Relaxed structures: P6/mmm NdGa2(10-12) on Fm-3m CrN(100)

2 cells of NdGa2(10-12) on 4 of CrN(100), with [1-210] along [001]; the film is strained by −0.4% and −3.9% in the plane and +2.1% along its normal. The learned potential PET-MAD placed the film on the substrate, for up to three pairs of terminations. DFT then relaxed up to 6 Å on each side of the interface, with the rest of the substrate held and the rest of the film rigid, and the same atoms of each slab alone.

The interface (88 Cr, 28 Ga, 88 N and 14 Nd atoms), relaxed in r2SCAN+rVV10:
218
Lattice="5.9706 5.7655 0 -5.9706 5.7655 0 0 0 50.4" pbc="T T F"
Cr 0 1.839 7.672
N -1.493 3.28 7.672
N 1.493 3.28 7.672
Cr -2.985 4.722 7.672
Cr 0 4.722 7.672
Cr 2.985 4.721 7.672
N -4.478 6.163 7.672
N -1.493 6.163 7.672
N 1.493 6.163 7.672
N 4.478 6.163 7.672
Cr -2.985 7.604 7.672
Cr 0 7.604 7.672
Cr 2.985 7.604 7.672
N -1.493 9.046 7.672
N 1.493 9.046 7.672
Cr 0 10.487 7.672
N 0 1.943 9.745
Cr -1.493 3.385 9.745
Cr 1.493 3.385 9.745
N -2.985 4.826 9.745
N 0 4.826 9.745
N 2.985 4.826 9.745
Cr -4.478 6.267 9.745
Cr -1.493 6.267 9.745
Cr 1.493 6.267 9.745
Cr 4.478 6.267 9.745
N -2.985 7.709 9.745
N 0 7.709 9.745
N 2.985 7.709 9.745
Cr -1.493 9.15 9.745
Cr 1.493 9.15 9.745
N 0 10.591 9.745
Cr 0 2.048 11.817
N -1.493 3.489 11.817
N 1.493 3.489 11.817
Cr -2.985 4.93 11.817
Cr 0 4.93 11.817
Cr 2.985 4.93 11.817
N -4.478 6.372 11.817
N -1.493 6.372 11.817
N 1.493 6.372 11.817
N 4.478 6.372 11.817
Cr -2.985 7.813 11.817
Cr 0 7.813 11.817
Cr 2.985 7.813 11.817
N -1.493 9.254 11.817
N 1.493 9.254 11.817
Cr 0 10.696 11.817
N 0 2.152 13.889
Cr -1.493 3.593 13.889
Cr 1.493 3.593 13.889
N -2.985 5.035 13.889
N 0 5.035 13.889
N 2.985 5.035 13.889
Cr -4.478 6.476 13.889
Cr -1.493 6.476 13.889
Cr 1.493 6.476 13.889
Cr 4.478 6.476 13.889
N -2.985 7.918 13.889
N 0 7.918 13.889
N 2.985 7.918 13.889
Cr -1.493 9.359 13.889
Cr 1.493 9.359 13.889
N 0 10.8 13.889
Cr 0 2.256 15.962
N -1.493 3.698 15.962
N 1.493 3.698 15.962
Cr -2.985 5.139 15.962
Cr 0 5.139 15.962
Cr 2.985 5.139 15.962
N -4.478 6.581 15.962
N -1.493 6.581 15.962
N 1.493 6.581 15.962
N 4.478 6.58 15.962
Cr -2.985 8.022 15.962
Cr 0 8.022 15.962
Cr 2.985 8.022 15.962
N -1.493 9.463 15.962
N 1.493 9.463 15.962
Cr 0 10.905 15.962
N 0 2.361 18.034
Cr -1.493 3.802 18.034
Cr 1.493 3.802 18.034
N -2.985 5.244 18.034
N 0 5.244 18.034
N 2.985 5.244 18.034
Cr -4.478 6.685 18.034
Cr -1.493 6.685 18.034
Cr 1.493 6.685 18.034
Cr 4.478 6.685 18.034
N -2.985 8.126 18.034
N 0 8.126 18.034
N 2.985 8.126 18.034
Cr -1.493 9.568 18.034
Cr 1.493 9.568 18.034
N 0 11.009 18.034
Cr 0 2.465 20.106
N -1.493 3.907 20.106
N 1.493 3.907 20.106
Cr -2.985 5.348 20.106
Cr 0 5.348 20.106
Cr 2.985 5.348 20.106
N -4.478 6.789 20.106
N -1.493 6.789 20.106
N 1.493 6.789 20.106
N 4.478 6.789 20.106
Cr -2.985 8.231 20.106
Cr 0 8.231 20.106
Cr 2.985 8.231 20.106
N -1.493 9.672 20.106
N 1.493 9.672 20.106
Cr 0 11.113 20.106
N 0 2.57 22.179
Cr -1.493 4.011 22.179
Cr 1.493 4.011 22.179
N -2.985 5.452 22.179
N 0 5.452 22.179
N 2.985 5.452 22.179
Cr -4.478 6.894 22.179
Cr -1.493 6.894 22.179
Cr 1.493 6.894 22.179
Cr 4.478 6.894 22.179
N -2.985 8.335 22.179
N 0 8.335 22.179
N 2.985 8.335 22.179
Cr -1.493 9.776 22.179
Cr 1.493 9.776 22.179
N 0 11.218 22.179
Cr -0.001 2.678 24.241
N -1.485 4.107 24.233
Cr -2.968 5.537 24.248
Cr 2.985 5.561 24.241
N -4.473 6.988 24.228
N 1.501 6.99 24.233
Cr -2.977 8.43 24.237
Cr 0.017 8.419 24.248
N -1.488 9.871 24.228
Cr 0.009 11.312 24.237
N 1.496 4.11 24.259
Cr 0.005 5.545 24.26
N -1.482 6.983 24.259
N 4.482 6.992 24.259
Cr 2.99 8.427 24.26
N 1.504 9.866 24.259
N 0.004 2.767 26.333
Cr 1.501 4.216 26.321
N -2.974 5.639 26.33
N 2.989 5.65 26.333
Cr -4.465 7.085 26.268
Cr -1.466 7.061 26.345
Cr 4.486 7.098 26.321
N -2.965 8.52 26.288
N 0.012 8.522 26.33
Cr 1.52 9.944 26.345
Cr -1.479 9.968 26.268
N 0.02 11.403 26.288
Cr -1.481 4.214 26.362
N 0.018 5.648 26.364
Cr 1.504 7.097 26.362
N 3.003 8.53 26.365
Cr -0.012 2.929 28.325
Cr 2.973 5.812 28.325
N -4.478 7.205 28.278
Cr -2.958 8.615 28.288
N -1.492 10.088 28.278
Cr 0.028 11.498 28.288
N -1.458 1.417 28.435
N -1.48 4.31 28.39
N 1.528 4.3 28.435
Cr -2.958 5.73 28.401
N 1.505 7.192 28.39
Cr 0.027 8.613 28.401
Cr -2.966 2.866 28.51
Cr 0.02 5.748 28.51
N -1.482 7.189 28.484
N 1.504 10.072 28.484
Ga -4.454 7.193 30.244
Ga -1.469 10.075 30.244
Ga -0.992 1.012 30.472
Ga 1.993 3.895 30.472
Nd -1.645 7.308 31.076
Nd 1.34 10.191 31.076
Ga 0.426 5.325 31.556
Ga 3.412 8.208 31.556
Ga -1.663 4.471 32.525
Ga 1.323 7.353 32.525
Nd 0.495 2.413 32.951
Nd 3.48 5.296 32.951
Ga -3.204 5.955 33.629
Ga -0.218 8.837 33.629
Ga -5.468 5.289 34.156
Ga -2.483 8.171 34.156
Nd -0.243 5.991 34.877
Nd 2.743 8.874 34.877
Ga 1.997 3.813 35.42
Ga 4.982 6.696 35.42
Ga -0.227 3.101 36.06
Ga 2.759 5.983 36.06
Nd -3.958 6.693 36.685
Nd -0.972 9.575 36.685
Ga -1.696 4.516 37.358
Ga 1.289 7.399 37.358
Ga -3.894 3.781 38.063
Ga -0.908 6.663 38.063
Nd -1.658 1.602 38.62
Nd 1.328 4.485 38.62
Ga -2.422 8.092 39.3
Ga 0.563 10.975 39.3
Ga 1.307 1.629 40.023
Ga 4.292 4.511 40.023
Nd -2.366 5.189 40.546
Nd 0.62 8.072 40.546
Ga -0.14 2.993 41.554
Ga 2.845 5.875 41.554
Ga -2.552 2.469 41.767
Ga 0.434 5.352 41.767
Nd 2.861 2.952 42.285
Nd 5.847 5.834 42.285

The strained slab of P6/mmm NdGa2(10-12) alone (28 Ga and 14 Nd atoms), relaxed in r2SCAN+rVV10:
42
Lattice="5.9706 5.7655 0 -5.9706 5.7655 0 0 0 25.6" pbc="T T F"
Ga -4.311 7.025 6.7
Ga -1.325 9.907 6.7
Ga -0.66 0.651 7.354
Ga 2.326 3.534 7.354
Nd -1.535 7.188 7.715
Nd 1.451 10.07 7.715
Ga 0.691 5.067 8.326
Ga 3.676 7.949 8.326
Ga -1.536 4.344 9.062
Ga 1.449 7.227 9.062
Nd 0.64 2.252 9.654
Nd 3.626 5.135 9.654
Ga -3.09 5.829 10.162
Ga -0.104 8.712 10.162
Ga -2.287 7.964 10.921
Ga 0.698 10.847 10.921
Nd -0.098 5.842 11.518
Nd 2.887 8.724 11.518
Ga 2.152 3.657 12.091
Ga 5.138 6.54 12.091
Ga -0.071 2.944 12.73
Ga 2.914 5.827 12.73
Nd -3.802 6.537 13.356
Nd -0.817 9.419 13.356
Ga -1.54 4.36 14.028
Ga 1.445 7.243 14.028
Ga -3.738 3.625 14.733
Ga -0.753 6.507 14.733
Nd 1.483 4.329 15.29
Nd 4.468 7.212 15.29
Ga -2.267 7.936 15.971
Ga 0.719 10.818 15.971
Ga 1.462 1.472 16.694
Ga 4.447 4.355 16.694
Nd -2.21 5.033 17.217
Nd 0.775 7.916 17.217
Ga 0.015 2.837 18.225
Ga 3.001 5.719 18.225
Ga -2.396 2.313 18.437
Ga 0.589 5.195 18.437
Nd -2.954 8.561 18.955
Nd 0.031 11.444 18.955

The strained slab of P6/mmm NdGa2(10-12) alone (28 Ga and 14 Nd atoms), relaxed in r2SCAN+rVV10:
42
Lattice="5.9706 5.7655 0 -5.9706 5.7655 0 0 0 25.6" pbc="T T F"
Nd 1.636 4.749 6.813
Nd -1.349 7.632 6.813
Ga 4.069 7.152 7.317
Ga 1.084 10.035 7.317
Ga 4.643 4.793 7.505
Ga 1.658 7.675 7.505
Nd 0.882 1.208 8.526
Nd -2.103 4.091 8.526
Ga 3.184 3.408 9.033
Ga 0.199 6.291 9.033
Ga 0.941 4.103 9.747
Ga -2.044 6.986 9.748
Nd 3.155 6.263 10.373
Nd 0.169 9.146 10.373
Ga -0.602 2.654 10.924
Ga -3.588 5.536 10.924
Ga 0.207 0.526 11.67
Ga -2.779 3.409 11.67
Nd 2.428 2.673 12.22
Nd -0.557 5.556 12.22
Ga 4.667 4.848 12.847
Ga 1.681 7.731 12.847
Ga 2.443 5.561 13.486
Ga -0.542 8.443 13.486
Nd -1.237 2.016 14.149
Nd -4.222 4.899 14.149
Ga 0.973 4.117 14.809
Ga -2.012 7 14.809
Ga 1.825 2.035 15.711
Ga -1.161 4.917 15.711
Nd 4.012 4.186 16.005
Nd 1.027 7.068 16.005
Ga 0.184 0.509 16.599
Ga -2.801 3.391 16.599
Ga 3.917 6.981 17.296
Ga 0.931 9.863 17.296
Nd 0.17 3.292 18.136
Nd -2.815 6.174 18.136
Ga 2.34 5.479 18.382
Ga -0.645 8.362 18.382
Ga 3.027 3.219 18.954
Ga 0.041 6.102 18.954
